Relaxed crystal structures

MgCrSiO4 (Imma), relaxed in r2SCAN+U:
{"group": "Imma", "cell": {"a": 5.691, "b": 5.616, "c": 8.713}, "sites": [["Cr", "4a", 0, 0, 0], ["Mg", "4d", 0.25, 0.25, 0.75], ["Si", "4e", 0, 0.25, 0.379], ["O", "8h", 0, 0.0083, 0.2743], ["O", "8i", 0.2398, 0.25, 0.4912]]}

NaCrSiO4 (Imma), relaxed in r2SCAN+U:
{"group": "Imma", "cell": {"a": 5.549, "b": 6.017, "c": 8.135}, "sites": [["Cr", "4a", 0, 0, 0], ["Na", "4d", 0.25, 0.25, 0.75], ["Si", "4e", 0, 0.25, 0.3579], ["O", "8h", 0, 0.029, 0.2441], ["O", "8i", 0.2459, 0.25, 0.4823]]}

Na2CrSiO4 (P4/nmm), relaxed in r2SCAN+U:
{"group": "P4/nmm", "origin": 2, "cell": {"a": 6.614, "c": 4.983}, "sites": [["Na", "4e", 0, 0, 0.5], ["Cr", "2c", 0.25, 0.25, 0.1267], ["Si", "2a", 0.75, 0.25, 0], ["O", "8i", 0.25, 0.549, 0.192]]}

MgCr2SiO6 (P-1), relaxed in r2SCAN+U:
{"group": "P-1", "cell": {"a": 4.94, "b": 5.635, "c": 8.293, "alpha": 89.18, "beta": 65.39, "gamma": 73.05}, "sites": [["Mg", "1b", 0, 0, 0.5], ["Mg", "1g", 0, 0.5, 0.5], ["Cr", "2i", 0.3477, 0.6707, 0.1485], ["Cr", "2i", 0.6516, 0.8477, 0.324], ["Si", "2i", -0.0033, 0.2617, 0.1243], ["O", "2i", 0.3102, 0.1826, 0.9327], ["O", "2i", 0.6854, 0.3451, 0.0839], ["O", "2i", 0.0019, 0.0142, 0.2342], ["O", "2i", 0.0035, 0.496, 0.2416], ["O", "2i", 0.3254, 0.1617, 0.4483], ["O", "2i", 0.3318, 0.6859, 0.3808]]}

NiCr2SiO6 (P-1), relaxed in r2SCAN+U:
{"group": "P-1", "cell": {"a": 4.944, "b": 5.612, "c": 8.299, "alpha": 88.95, "beta": 65.39, "gamma": 73.03}, "sites": [["Ni", "1b", 0, 0, 0.5], ["Ni", "1g", 0, 0.5, 0.5], ["Cr", "2i", 0.3481, 0.6696, 0.1487], ["Cr", "2i", 0.6534, 0.8454, 0.3239], ["Si", "2i", 0.9974, 0.2607, 0.1239], ["O", "2i", 0.3101, 0.1829, 0.9327], ["O", "2i", 0.6859, 0.3439, 0.084], ["O", "2i", 0.0032, 0.0114, 0.233], ["O", "2i", 0.004, 0.4957, 0.2408], ["O", "2i", 0.329, 0.1634, 0.4483], ["O", "2i", 0.3338, 0.6814, 0.3809]]}

NiCr2SiO6 (P-1), relaxed in r2SCAN+U:
{"group": "P-1", "cell": {"a": 5.743, "b": 5.775, "c": 6.279, "alpha": 78.53, "beta": 76.98, "gamma": 90.1}, "sites": [["Ni", "1d", 0.5, 0, 0], ["Ni", "1e", 0.5, 0.5, 0], ["Cr", "2i", 0.1664, 0.6906, 0.328], ["Cr", "2i", 0.6651, 0.6839, 0.3401], ["Si", "2i", 0.9597, 0.209, 0.1689], ["O", "2i", 0.2324, 0.2542, 0.0063], ["O", "2i", 0.7639, 0.2553, 0.0092], ["O", "2i", 0.9231, 0.9371, 0.3098], ["O", "2i", 0.9206, 0.4079, 0.3347], ["O", "2i", 0.4202, 0.8962, 0.3209], ["O", "2i", 0.4128, 0.4569, 0.3357]]}

MgCr2SiO6 (P-1), relaxed in r2SCAN+U:
{"group": "P-1", "cell": {"a": 5.711, "b": 5.823, "c": 6.28, "alpha": 78.57, "beta": 76.76, "gamma": 90.15}, "sites": [["Mg", "1d", 0.5, 0, 0], ["Mg", "1e", 0.5, 0.5, 0], ["Cr", "2i", 0.1618, 0.6893, 0.33], ["Cr", "2i", 0.6646, 0.6829, 0.3413], ["Si", "2i", 0.9594, 0.2083, 0.1665], ["O", "2i", 0.2354, 0.2532, 0.0054], ["O", "2i", 0.7616, 0.2543, 0.008], ["O", "2i", 0.9217, 0.9386, 0.3087], ["O", "2i", 0.92, 0.4068, 0.3322], ["O", "2i", 0.4182, 0.8913, 0.3215], ["O", "2i", 0.4095, 0.4578, 0.3364]]}

NiCr2SiO6 (P-1), relaxed in r2SCAN+U:
{"group": "P-1", "cell": {"a": 5.665, "b": 5.822, "c": 6.293, "alpha": 79.75, "beta": 77.78, "gamma": 90.17}, "sites": [["Cr", "1d", 0.5, 0, 0], ["Cr", "1e", 0.5, 0.5, 0], ["Cr", "2i", 0.1622, 0.6909, 0.3296], ["Ni", "2i", 0.6572, 0.6958, 0.3607], ["Si", "2i", 0.9636, 0.2068, 0.1779], ["O", "2i", 0.2413, 0.2515, 0.0157], ["O", "2i", 0.7558, 0.2525, 0.0141], ["O", "2i", 0.9256, 0.9407, 0.3042], ["O", "2i", 0.9228, 0.4038, 0.3384], ["O", "2i", 0.4065, 0.9123, 0.3097], ["O", "2i", 0.4111, 0.4647, 0.3198]]}

Cr2SiO4 (I41/amd), relaxed in r2SCAN+U:
{"group": "I4_1/amd", "origin": 2, "cell": {"a": 5.456, "c": 11.083}, "sites": [["Cr", "8c", 0, 0, 0], ["Si", "4b", 0, 0.25, 0.375], ["O", "16h", 0, -0.0005, 0.2943]]}

Cr2VSiO6 (P-1), relaxed in r2SCAN+U:
{"group": "P-1", "cell": {"a": 5.818, "b": 5.759, "c": 6.326, "alpha": 79.49, "beta": 76.81, "gamma": 90.09}, "sites": [["V", "1d", 0.5, 0, 0], ["V", "1e", 0.5, 0.5, 0], ["Cr", "2i", 0.1648, 0.6865, 0.3303], ["Cr", "2i", 0.6624, 0.6826, 0.3402], ["Si", "2i", 0.9584, 0.2047, 0.1718], ["O", "2i", 0.227, 0.251, 0.0104], ["O", "2i", 0.7682, 0.2525, 0.0112], ["O", "2i", 0.9216, 0.9344, 0.3109], ["O", "2i", 0.9193, 0.4061, 0.3354], ["O", "2i", 0.417, 0.894, 0.3228], ["O", "2i", 0.4087, 0.4516, 0.3431]]}

NiCr2SiO6 (P-1), relaxed in PBEsol:
{"group": "P-1", "cell": {"a": 5.667, "b": 5.814, "c": 6.291, "alpha": 76.52, "beta": 75.59, "gamma": 87.94}, "sites": [["Ni", "1d", 0.5, 0, 0], ["Ni", "1e", 0.5, 0.5, 0], ["Cr", "2i", 0.1632, 0.6865, 0.3185], ["Cr", "2i", 0.6696, 0.6823, 0.3373], ["Si", "2i", 0.9698, 0.2124, 0.1739], ["O", "2i", 0.2552, 0.2393, 0.0098], ["O", "2i", 0.7911, 0.2943, 0.0054], ["O", "2i", 0.9172, 0.9355, 0.3089], ["O", "2i", 0.9266, 0.4029, 0.3444], ["O", "2i", 0.4133, 0.894, 0.3086], ["O", "2i", 0.421, 0.4583, 0.3403]]}

Cr2SiO4 (Fddd), no spin, relaxed in r2SCAN+U:
{"group": "Fddd", "origin": 2, "cell": {"a": 5.886, "b": 9.606, "c": 10.404}, "sites": [["Cr", "16f", 0.125, 0.5313, 0.125], ["Si", "8a", 0.125, 0.125, 0.125], ["O", "32h", 0.0477, 0.2697, 0.4491]]}
